Relaxed structures from a DFT study of the ligand transfer F* + SiCl4 → Cl* + SiFCl3, which hands Cl to a top Ga atom (originally bonded to 5 F) on GaF3(01-12) at its fivefold site

They can include metastable forms and reference structures, such as a clean host or a free molecule. Learned potentials proposed many of the starting structures, and made any amorphous part.

A slab (Cl4F144Ga48Si), relaxed in r2SCAN+rVV10 with the first 56 atoms held:
197
Lattice="14.2072 0 0 0.9766 14.1736 0 0 0 27.5" pbc="T T F"
F 6.819 0.623 6
F 13.922 0.623 6
F 3.511 4.167 6.001
F 10.614 4.166 6
F 7.306 7.71 6
F 14.411 7.71 6
F 3.999 11.253 6
F 11.103 11.253 6
F 2.131 0.551 7.268
F 9.235 0.551 7.268
F 4.355 1.89 7.332
F 11.459 1.89 7.331
F 5.927 4.095 7.269
F 13.031 4.095 7.268
F 1.047 5.433 7.332
F 8.151 5.433 7.331
F 2.62 7.638 7.269
F 9.723 7.638 7.268
F 4.843 8.977 7.332
F 11.947 8.977 7.331
F 6.415 11.182 7.269
F 13.519 11.181 7.269
F 1.536 12.52 7.332
F 8.639 12.52 7.331
Ga 0.254 0.226 7.605
Ga 7.357 0.226 7.605
Ga 4.05 3.77 7.606
Ga 11.153 3.77 7.605
Ga 0.742 7.313 7.606
Ga 7.846 7.313 7.605
Ga 4.538 10.857 7.605
Ga 11.642 10.857 7.605
Ga 3.792 0.278 8.02
Ga 10.896 0.278 8.02
Ga 0.484 3.821 8.02
Ga 7.588 3.821 8.02
Ga 4.28 7.365 8.02
Ga 11.384 7.365 8.02
Ga 0.973 10.908 8.02
Ga 8.076 10.908 8.02
F 7.137 2.047 8.249
F 14.241 2.047 8.249
F 2.252 3.317 8.225
F 9.355 3.317 8.225
F 3.829 5.591 8.25
F 10.933 5.591 8.249
F 6.048 6.86 8.226
F 13.151 6.86 8.225
F 7.626 9.134 8.249
F 14.729 9.134 8.25
F 2.74 10.403 8.225
F 9.844 10.403 8.225
F 4.318 12.678 8.249
F 11.421 12.678 8.249
F 6.536 13.947 8.225
F 13.639 13.947 8.225
F 4.573 3.445 9.466
F 11.675 3.445 9.463
F 1.239 7.014 9.499
F 8.372 6.989 9.461
F 5.062 10.534 9.464
F 12.163 10.534 9.466
F 1.754 14.072 9.461
F 8.855 14.078 9.466
F 3.42 0.879 9.71
F 10.52 0.879 9.709
F 7.216 4.422 9.711
F 14.319 4.418 9.71
F 3.909 7.966 9.709
F 11.027 7.971 9.711
F 7.703 11.511 9.71
F 14.804 11.499 9.712
F 6.261 7.973 10.848
F 2.95 11.513 10.85
F 5.77 0.886 10.861
F 12.871 0.885 10.853
F 1.017 2.236 10.862
F 8.119 2.243 10.875
F 2.465 4.422 10.862
F 9.567 4.428 10.858
F 4.824 5.78 10.869
F 11.917 5.785 10.871
F 13.374 7.981 10.923
F 1.499 9.318 10.923
F 8.608 9.332 10.87
F 10.051 11.518 10.857
F 5.299 12.873 10.872
F 12.399 12.873 10.871
Ga 0.469 0.464 11.21
Ga 7.573 0.467 11.219
Ga 4.269 4.01 11.219
Ga 11.372 4.01 11.215
Ga 8.063 7.555 11.211
Ga 4.752 11.096 11.216
Ga 11.855 11.096 11.217
Ga 0.966 7.543 11.296
Ga 4.027 0.471 11.479
Ga 11.13 0.472 11.477
Ga 0.721 4.005 11.477
Ga 7.824 4.017 11.479
Ga 4.521 7.555 11.473
Ga 11.621 7.56 11.481
Ga 1.206 11.1 11.477
Ga 8.31 11.104 11.479
F 2.217 0.051 11.825
F 9.321 0.053 11.828
F 3.737 2.3 11.841
F 10.836 2.3 11.837
F 6.017 3.594 11.83
F 13.117 3.583 11.822
F 7.532 5.845 11.838
F 2.73 7.108 11.828
F 9.81 7.134 11.813
F 4.226 9.384 11.836
F 11.317 9.39 11.841
F 6.502 10.684 11.826
F 13.601 10.687 11.833
F 0.909 12.932 11.828
F 8.017 12.932 11.84
F 0.421 5.818 11.854
F 0.098 1.101 12.976
F 7.21 1.105 12.99
F 3.902 4.646 12.991
F 11 4.643 12.983
F 7.689 8.193 12.976
F 4.391 11.739 12.983
F 11.479 11.741 12.982
F 0.671 8.102 13.101
F 4.572 0.133 13.234
F 11.664 0.129 13.234
F 1.262 3.64 13.229
F 8.362 3.678 13.236
F 5.069 7.209 13.225
F 12.151 7.208 13.233
F 1.766 10.785 13.22
F 8.844 10.762 13.236
F 2.485 1.027 14.441
F 13.374 4.559 14.443
F 10.065 8.128 14.377
F 5.355 9.53 14.433
F 13.861 11.689 14.428
F 2.061 13.071 14.436
F 9.584 1.019 14.466
F 4.859 2.443 14.484
F 11.961 2.434 14.475
F 6.276 4.569 14.459
F 1.527 5.936 14.49
F 8.675 5.982 14.478
F 2.994 8.1 14.489
F 12.443 9.536 14.484
F 6.764 11.653 14.469
F 9.138 13.07 14.475
Ga 0.682 0.682 14.658
Ga 7.78 0.694 14.679
Ga 4.473 4.242 14.682
Ga 11.575 4.234 14.672
Ga 8.279 7.782 14.659
Ga 4.96 11.321 14.672
Ga 12.066 11.334 14.665
Ga 1.2 7.74 14.876
Ga 4.28 0.676 15.092
Ga 11.391 0.672 15.095
Ga 0.969 4.19 15.079
Ga 8.08 4.221 15.094
Ga 4.796 7.771 15.074
Ga 11.84 7.769 15.068
Ga 1.461 11.327 15.064
Ga 8.568 11.303 15.097
F 6.643 7.309 15.344
F 6.135 0.244 15.375
F 13.244 0.223 15.352
F 0.516 2.341 15.423
F 7.623 2.37 15.435
F 2.833 3.786 15.384
F 9.933 3.774 15.37
F 4.322 5.92 15.444
F 11.4 5.907 15.427
F 13.661 7.336 15.393
F 8.121 9.448 15.435
F 0.95 9.523 15.361
F 3.318 10.866 15.368
F 10.423 10.878 15.366
F 4.8 12.997 15.428
F 11.904 12.999 15.443
F 3.918 1.23 16.702
F 11.051 1.233 16.707
F 0.57 4.65 16.713
F 7.732 4.783 16.704
F 11.39 8.319 16.662
F 4.562 8.367 16.697
F 1.131 11.928 16.668
F 8.228 11.868 16.708
Cl 1.853 7.352 17.264
Cl 13.892 9.633 18.32
Cl 13.109 6.41 18.602
Si 14.557 7.78 18.68
Cl 1.346 7.689 20.421

A slab (Cl4F144Ga48Si), relaxed in r2SCAN+rVV10 with the first 56 atoms held:
197
Lattice="14.2072 0 0 0.9766 14.1736 0 0 0 27.5" pbc="T T F"
F 6.819 0.623 6
F 13.922 0.623 6
F 3.511 4.167 6.001
F 10.614 4.166 6
F 7.306 7.71 6
F 14.411 7.71 6
F 3.999 11.253 6
F 11.103 11.253 6
F 2.131 0.551 7.268
F 9.235 0.551 7.268
F 4.355 1.89 7.332
F 11.459 1.89 7.331
F 5.927 4.095 7.269
F 13.031 4.095 7.268
F 1.047 5.433 7.332
F 8.151 5.433 7.331
F 2.62 7.638 7.269
F 9.723 7.638 7.268
F 4.843 8.977 7.332
F 11.947 8.977 7.331
F 6.415 11.182 7.269
F 13.519 11.181 7.269
F 1.536 12.52 7.332
F 8.639 12.52 7.331
Ga 0.254 0.226 7.605
Ga 7.357 0.226 7.605
Ga 4.05 3.77 7.606
Ga 11.153 3.77 7.605
Ga 0.742 7.313 7.606
Ga 7.846 7.313 7.605
Ga 4.538 10.857 7.605
Ga 11.642 10.857 7.605
Ga 3.792 0.278 8.02
Ga 10.896 0.278 8.02
Ga 0.484 3.821 8.02
Ga 7.588 3.821 8.02
Ga 4.28 7.365 8.02
Ga 11.384 7.365 8.02
Ga 0.973 10.908 8.02
Ga 8.076 10.908 8.02
F 7.137 2.047 8.249
F 14.241 2.047 8.249
F 2.252 3.317 8.225
F 9.355 3.317 8.225
F 3.829 5.591 8.25
F 10.933 5.591 8.249
F 6.048 6.86 8.226
F 13.151 6.86 8.225
F 7.626 9.134 8.249
F 14.729 9.134 8.25
F 2.74 10.403 8.225
F 9.844 10.403 8.225
F 4.318 12.678 8.249
F 11.421 12.678 8.249
F 6.536 13.947 8.225
F 13.639 13.947 8.225
F 4.573 3.445 9.466
F 11.676 3.445 9.463
F 1.241 7.013 9.498
F 8.373 6.988 9.46
F 5.062 10.535 9.464
F 12.162 10.535 9.467
F 1.753 14.072 9.462
F 8.855 14.078 9.466
F 3.42 0.879 9.711
F 10.521 0.878 9.71
F 7.216 4.422 9.71
F 14.318 4.42 9.709
F 3.908 7.966 9.708
F 11.027 7.971 9.711
F 7.704 11.511 9.71
F 14.806 11.498 9.713
F 6.261 7.973 10.848
F 5.77 0.887 10.861
F 12.872 0.885 10.856
F 1.016 2.235 10.862
F 8.118 2.243 10.875
F 2.465 4.422 10.859
F 9.567 4.428 10.857
F 4.823 5.78 10.869
F 11.918 5.785 10.87
F 13.375 7.981 10.92
F 1.501 9.319 10.922
F 8.608 9.332 10.868
F 2.949 11.514 10.853
F 10.052 11.518 10.859
F 5.299 12.874 10.873
F 12.4 12.874 10.873
Ga 0.469 0.463 11.212
Ga 7.573 0.467 11.219
Ga 4.269 4.01 11.219
Ga 11.372 4.01 11.214
Ga 8.064 7.555 11.209
Ga 4.751 11.097 11.217
Ga 11.856 11.096 11.219
Ga 0.967 7.543 11.292
Ga 4.027 0.472 11.48
Ga 11.13 0.472 11.479
Ga 0.72 4.005 11.472
Ga 7.824 4.017 11.479
Ga 4.521 7.556 11.472
Ga 11.622 7.56 11.48
Ga 1.206 11.099 11.482
Ga 8.31 11.103 11.479
F 2.218 0.051 11.826
F 9.321 0.054 11.829
F 3.736 2.3 11.841
F 10.836 2.301 11.837
F 6.017 3.594 11.829
F 13.117 3.583 11.82
F 7.532 5.845 11.837
F 2.731 7.109 11.828
F 9.811 7.133 11.811
F 4.223 9.385 11.832
F 11.318 9.389 11.841
F 6.502 10.685 11.825
F 13.601 10.687 11.834
F 0.911 12.931 11.833
F 8.017 12.932 11.84
F 0.422 5.818 11.852
F 0.1 1.099 12.98
F 7.208 1.103 12.99
F 3.9 4.645 12.993
F 11 4.644 12.983
F 7.694 8.192 12.973
F 4.389 11.742 12.983
F 11.481 11.741 12.984
F 0.674 8.107 13.095
F 4.571 0.138 13.236
F 11.665 0.132 13.236
F 1.267 3.635 13.222
F 8.365 3.675 13.234
F 5.066 7.206 13.223
F 12.156 7.206 13.229
F 1.761 10.783 13.228
F 8.844 10.763 13.236
F 2.482 1.028 14.442
F 6.278 4.566 14.449
F 13.375 4.556 14.431
F 10.074 8.125 14.378
F 5.355 9.53 14.401
F 13.862 11.686 14.437
F 9.581 1.019 14.467
F 4.852 2.447 14.493
F 11.96 2.437 14.474
F 1.535 5.935 14.468
F 8.684 5.977 14.472
F 2.995 8.099 14.509
F 12.447 9.536 14.474
F 6.763 11.653 14.467
F 2.054 13.069 14.462
F 9.133 13.069 14.484
Ga 0.68 0.684 14.665
Ga 7.777 0.694 14.681
Ga 4.475 4.249 14.683
Ga 11.574 4.237 14.672
Ga 8.288 7.778 14.654
Ga 4.959 11.317 14.671
Ga 12.067 11.334 14.67
Ga 1.198 7.731 14.866
Ga 4.276 0.675 15.095
Ga 11.387 0.675 15.097
Ga 0.97 4.195 15.062
Ga 8.081 4.221 15.09
Ga 4.808 7.777 15.071
Ga 11.853 7.771 15.066
Ga 1.458 11.313 15.079
Ga 8.565 11.299 15.099
F 6.653 7.299 15.331
F 6.132 0.249 15.379
F 13.243 0.234 15.362
F 0.522 2.352 15.427
F 7.621 2.371 15.434
F 2.831 3.801 15.39
F 9.933 3.777 15.372
F 4.337 5.927 15.448
F 11.407 5.909 15.43
F 13.671 7.315 15.379
F 8.123 9.442 15.431
F 0.947 9.503 15.381
F 3.319 10.86 15.369
F 10.422 10.879 15.365
F 4.798 12.996 15.426
F 11.902 13.002 15.441
F 3.908 1.229 16.703
F 11.052 1.244 16.707
F 0.559 4.695 16.688
F 7.721 4.782 16.698
F 11.408 8.338 16.655
F 4.616 8.419 16.681
F 8.21 11.848 16.711
F 1.119 11.89 16.688
Cl 1.958 7.394 17.276
Cl 13.094 6.548 18.482
Si 0.83 6.704 18.917
Cl 1.673 4.996 19.536
Cl 1.11 8.149 20.292

A slab (Cl4F144Ga48Si), relaxed in r2SCAN+rVV10 with the first 56 atoms held:
197
Lattice="14.2072 0 0 0.9766 14.1736 0 0 0 27.5" pbc="T T F"
F 6.819 0.623 6
F 13.922 0.623 6
F 3.511 4.167 6.001
F 10.614 4.166 6
F 7.306 7.71 6
F 14.411 7.71 6
F 3.999 11.253 6
F 11.103 11.253 6
F 2.131 0.551 7.268
F 9.235 0.551 7.268
F 4.355 1.89 7.332
F 11.459 1.89 7.331
F 5.927 4.095 7.269
F 13.031 4.095 7.268
F 1.047 5.433 7.332
F 8.151 5.433 7.331
F 2.62 7.638 7.269
F 9.723 7.638 7.268
F 4.843 8.977 7.332
F 11.947 8.977 7.331
F 6.415 11.182 7.269
F 13.519 11.181 7.269
F 1.536 12.52 7.332
F 8.639 12.52 7.331
Ga 0.254 0.226 7.605
Ga 7.357 0.226 7.605
Ga 4.05 3.77 7.606
Ga 11.153 3.77 7.605
Ga 0.742 7.313 7.606
Ga 7.846 7.313 7.605
Ga 4.538 10.857 7.605
Ga 11.642 10.857 7.605
Ga 3.792 0.278 8.02
Ga 10.896 0.278 8.02
Ga 0.484 3.821 8.02
Ga 7.588 3.821 8.02
Ga 4.28 7.365 8.02
Ga 11.384 7.365 8.02
Ga 0.973 10.908 8.02
Ga 8.076 10.908 8.02
F 7.137 2.047 8.249
F 14.241 2.047 8.249
F 2.252 3.317 8.225
F 9.355 3.317 8.225
F 3.829 5.591 8.25
F 10.933 5.591 8.249
F 6.048 6.86 8.226
F 13.151 6.86 8.225
F 7.626 9.134 8.249
F 14.729 9.134 8.25
F 2.74 10.403 8.225
F 9.844 10.403 8.225
F 4.318 12.678 8.249
F 11.421 12.678 8.249
F 6.536 13.947 8.225
F 13.639 13.947 8.225
F 4.576 3.424 9.454
F 11.674 3.451 9.467
F 1.233 7.022 9.51
F 8.387 6.982 9.456
F 12.16 10.535 9.461
F 5.028 10.563 9.513
F 1.752 14.08 9.462
F 8.852 14.079 9.468
F 3.42 0.858 9.718
F 10.513 0.884 9.707
F 7.217 4.423 9.71
F 14.318 4.42 9.711
F 3.873 8.01 9.674
F 11.04 7.964 9.718
F 7.703 11.505 9.711
F 14.817 11.517 9.705
F 12.862 0.898 10.847
F 2.465 4.421 10.85
F 4.818 5.763 10.784
F 6.277 7.967 10.793
F 10.043 11.518 10.843
F 5.762 0.879 10.865
F 1.017 2.246 10.863
F 8.11 2.243 10.88
F 9.567 4.431 10.863
F 11.921 5.79 10.883
F 1.504 9.322 10.922
F 8.626 9.323 10.872
F 2.966 11.519 10.929
F 12.391 12.88 10.871
F 13.385 7.988 10.953
F 5.29 12.854 10.953
Ga 0.459 0.475 11.211
Ga 7.565 0.463 11.221
Ga 4.266 4.001 11.196
Ga 11.375 4.015 11.22
Ga 8.076 7.554 11.201
Ga 11.844 11.101 11.211
Ga 0.978 7.552 11.321
Ga 4.756 11.08 11.326
Ga 4.526 7.541 11.367
Ga 4.017 0.464 11.492
Ga 11.124 0.48 11.474
Ga 0.721 4.013 11.481
Ga 7.825 4.017 11.477
Ga 11.63 7.565 11.496
Ga 1.195 11.111 11.464
Ga 8.312 11.099 11.482
F 2.203 0.064 11.837
F 9.315 0.059 11.828
F 3.735 2.301 11.835
F 10.83 2.308 11.837
F 6.013 3.607 11.826
F 13.118 3.591 11.831
F 7.535 5.849 11.831
F 2.757 7.088 11.803
F 9.816 7.135 11.828
F 11.31 9.393 11.843
F 6.527 10.638 11.83
F 13.589 10.683 11.799
F 8.018 12.927 11.846
F 15.096 12.946 11.817
F 0.427 5.824 11.861
F 4.243 9.329 11.857
F 0.081 1.139 12.968
F 7.201 1.104 12.993
F 3.906 4.655 12.966
F 11 4.652 12.99
F 7.685 8.182 12.978
F 11.436 11.745 12.967
F 5.162 7.079 13.07
F 0.741 8.094 13.136
F 4.485 11.603 13.146
F 4.565 0.139 13.241
F 11.651 0.145 13.234
F 1.272 3.675 13.239
F 8.355 3.684 13.241
F 12.169 7.222 13.25
F 1.736 10.795 13.196
F 8.833 10.755 13.246
F 13.81 11.735 14.276
F 2.472 1.079 14.437
F 4.872 2.428 14.439
F 3.071 8.134 14.427
F 10.094 8.125 14.411
F 5.334 9.433 14.438
F 2.037 13.121 14.403
F 9.565 1.022 14.466
F 11.946 2.456 14.476
F 6.27 4.572 14.456
F 13.382 4.579 14.457
F 1.586 5.976 14.502
F 8.657 5.988 14.488
F 12.45 9.556 14.49
F 6.756 11.611 14.53
F 9.124 13.066 14.486
Ga 4.475 4.208 14.644
Ga 12.044 11.349 14.647
Ga 0.671 0.735 14.651
Ga 7.763 0.689 14.684
Ga 11.579 4.255 14.68
Ga 8.309 7.788 14.653
Ga 4.842 7.671 14.803
Ga 1.26 7.774 14.953
Ga 4.974 11.252 14.964
Ga 1.37 11.389 14.991
Ga 4.261 0.674 15.087
Ga 11.376 0.686 15.094
Ga 0.981 4.245 15.091
Ga 8.079 4.212 15.099
Ga 11.897 7.78 15.097
Ga 8.556 11.303 15.111
F 13.235 0.282 15.349
F 6.62 7.32 15.329
F 0.905 9.57 15.333
F 3.177 10.836 15.322
F 6.122 0.237 15.384
F 0.52 2.397 15.434
F 7.61 2.37 15.44
F 2.856 3.809 15.392
F 9.928 3.797 15.379
F 4.339 5.942 15.367
F 11.41 5.923 15.439
F 13.713 7.328 15.408
F 10.412 10.878 15.359
F 4.721 13.046 15.42
F 11.903 13.007 15.442
F 8.121 9.426 15.458
F 0.89 12.048 16.538
F 4.553 8.197 16.642
F 3.937 1.299 16.681
F 11.025 1.25 16.702
F 0.623 4.765 16.716
F 7.693 4.795 16.695
F 11.459 8.333 16.69
F 8.263 11.851 16.74
Cl 2.029 7.578 17.244
Cl 5.32 10.655 17.271
Si 3.724 9.055 17.835
Cl 2.395 10.466 18.383
Cl 4.518 8.184 19.458

A slab (ClF143Ga48), relaxed in r2SCAN+rVV10 with the first 56 atoms held:
192
Lattice="14.2072 0 0 0.9766 14.1736 0 0 0 27.5" pbc="T T F"
F 6.819 0.623 6
F 13.922 0.623 6
F 3.511 4.167 6.001
F 10.614 4.166 6
F 7.306 7.71 6
F 14.411 7.71 6
F 3.999 11.253 6
F 11.103 11.253 6
F 2.131 0.551 7.268
F 9.235 0.551 7.268
F 4.355 1.89 7.332
F 11.459 1.89 7.331
F 5.927 4.095 7.269
F 13.031 4.095 7.268
F 1.047 5.433 7.332
F 8.151 5.433 7.331
F 2.62 7.638 7.269
F 9.723 7.638 7.268
F 4.843 8.977 7.332
F 11.947 8.977 7.331
F 6.415 11.182 7.269
F 13.519 11.181 7.269
F 1.536 12.52 7.332
F 8.639 12.52 7.331
Ga 0.254 0.226 7.605
Ga 7.357 0.226 7.605
Ga 4.05 3.77 7.606
Ga 11.153 3.77 7.605
Ga 0.742 7.313 7.606
Ga 7.846 7.313 7.605
Ga 4.538 10.857 7.605
Ga 11.642 10.857 7.605
Ga 3.792 0.278 8.02
Ga 10.896 0.278 8.02
Ga 0.484 3.821 8.02
Ga 7.588 3.821 8.02
Ga 4.28 7.365 8.02
Ga 11.384 7.365 8.02
Ga 0.973 10.908 8.02
Ga 8.076 10.908 8.02
F 7.137 2.047 8.249
F 14.241 2.047 8.249
F 2.252 3.317 8.225
F 9.355 3.317 8.225
F 3.829 5.591 8.25
F 10.933 5.591 8.249
F 6.048 6.86 8.226
F 13.151 6.86 8.225
F 7.626 9.134 8.249
F 14.729 9.134 8.25
F 2.74 10.403 8.225
F 9.844 10.403 8.225
F 4.318 12.678 8.249
F 11.421 12.678 8.249
F 6.536 13.947 8.225
F 13.639 13.947 8.225
F 4.585 3.428 9.451
F 11.673 3.452 9.469
F 1.231 7.017 9.49
F 8.371 6.995 9.473
F 5.064 10.534 9.462
F 12.157 10.538 9.469
F 1.751 14.077 9.464
F 8.853 14.074 9.466
F 3.419 0.869 9.713
F 10.52 0.879 9.71
F 7.228 4.418 9.715
F 14.316 4.417 9.709
F 3.921 7.988 9.698
F 11.024 7.957 9.719
F 7.699 11.504 9.712
F 14.805 11.503 9.711
F 2.471 4.408 10.835
F 4.843 5.769 10.838
F 5.766 0.872 10.866
F 12.868 0.893 10.855
F 1.02 2.239 10.865
F 8.122 2.237 10.877
F 9.574 4.431 10.872
F 11.918 5.791 10.892
F 6.272 7.968 10.852
F 13.364 7.984 10.919
F 1.507 9.325 10.922
F 8.605 9.325 10.892
F 2.95 11.511 10.859
F 10.043 11.516 10.858
F 5.29 12.859 10.887
F 12.395 12.876 10.879
Ga 0.464 0.471 11.215
Ga 7.573 0.463 11.218
Ga 4.275 4.002 11.192
Ga 11.379 4.013 11.226
Ga 8.067 7.547 11.234
Ga 4.748 11.083 11.215
Ga 11.848 11.099 11.222
Ga 0.961 7.548 11.286
Ga 4.522 7.54 11.448
Ga 4.021 0.462 11.482
Ga 11.129 0.477 11.481
Ga 0.727 4.011 11.473
Ga 7.833 4.01 11.487
Ga 11.621 7.565 11.5
Ga 1.198 11.106 11.479
Ga 8.306 11.099 11.481
F 2.733 7.052 11.738
F 2.211 0.051 11.831
F 9.32 0.051 11.828
F 3.742 2.292 11.833
F 10.836 2.304 11.844
F 6.022 3.584 11.818
F 13.124 3.583 11.827
F 0.417 5.82 11.844
F 7.535 5.837 11.849
F 9.811 7.143 11.849
F 4.249 9.369 11.834
F 11.308 9.394 11.844
F 6.498 10.677 11.829
F 13.594 10.689 11.829
F 0.9 12.942 11.824
F 8.016 12.927 11.844
F 0.099 1.126 12.981
F 7.201 1.099 12.989
F 3.913 4.639 12.954
F 11.019 4.653 13
F 7.692 8.184 13.019
F 4.373 11.683 13.006
F 11.453 11.743 12.985
F 0.65 8.107 13.068
F 4.543 0.08 13.236
F 11.672 0.142 13.238
F 1.287 3.677 13.225
F 8.386 3.664 13.24
F 5.129 7.205 13.188
F 1.745 10.832 13.228
F 8.825 10.752 13.246
F 12.126 7.232 13.271
F 3.024 8.24 13.992
F 9.578 1.015 14.431
F 4.883 2.375 14.387
F 6.297 4.483 14.428
F 13.413 4.58 14.44
F 6.709 11.598 14.44
F 13.816 11.716 14.399
F 2.482 1.034 14.461
F 11.963 2.456 14.488
F 1.662 5.995 14.461
F 8.533 5.988 14.512
F 12.413 9.55 14.474
F 2.021 13.121 14.465
F 9.127 13.054 14.469
Ga 4.497 4.155 14.616
F 10.029 8.044 14.61
Ga 0.668 0.744 14.677
Ga 7.781 0.679 14.673
Ga 11.609 4.258 14.687
Ga 8.194 7.78 14.733
Ga 4.906 11.347 14.714
Ga 12.027 11.34 14.677
Ga 1.352 7.814 14.82
F 5.241 9.513 14.799
Ga 4.585 7.713 14.983
Ga 4.282 0.667 15.087
Ga 11.376 0.686 15.094
Ga 8.083 4.187 15.11
Ga 1.018 4.268 15.072
Ga 11.941 7.767 15.129
Ga 8.531 11.302 15.093
Ga 1.393 11.38 15.071
F 2.866 3.749 15.347
F 4.387 5.844 15.337
F 0.952 9.556 15.339
F 6.135 0.218 15.359
F 13.233 0.282 15.378
F 0.531 2.412 15.432
F 9.945 3.825 15.373
F 6.465 7.418 15.427
F 13.817 7.358 15.368
F 10.384 10.884 15.385
F 3.251 10.951 15.407
F 11.879 13.012 15.443
F 7.64 2.339 15.458
F 11.481 5.912 15.48
F 8.06 9.459 15.469
F 4.798 13.013 15.481
F 3.972 1.296 16.68
F 10.994 1.256 16.693
F 7.689 4.747 16.713
F 0.683 4.822 16.686
Cl 3.063 7.896 16.684
F 11.636 8.348 16.739
F 1.023 11.949 16.676
F 8.13 11.88 16.684
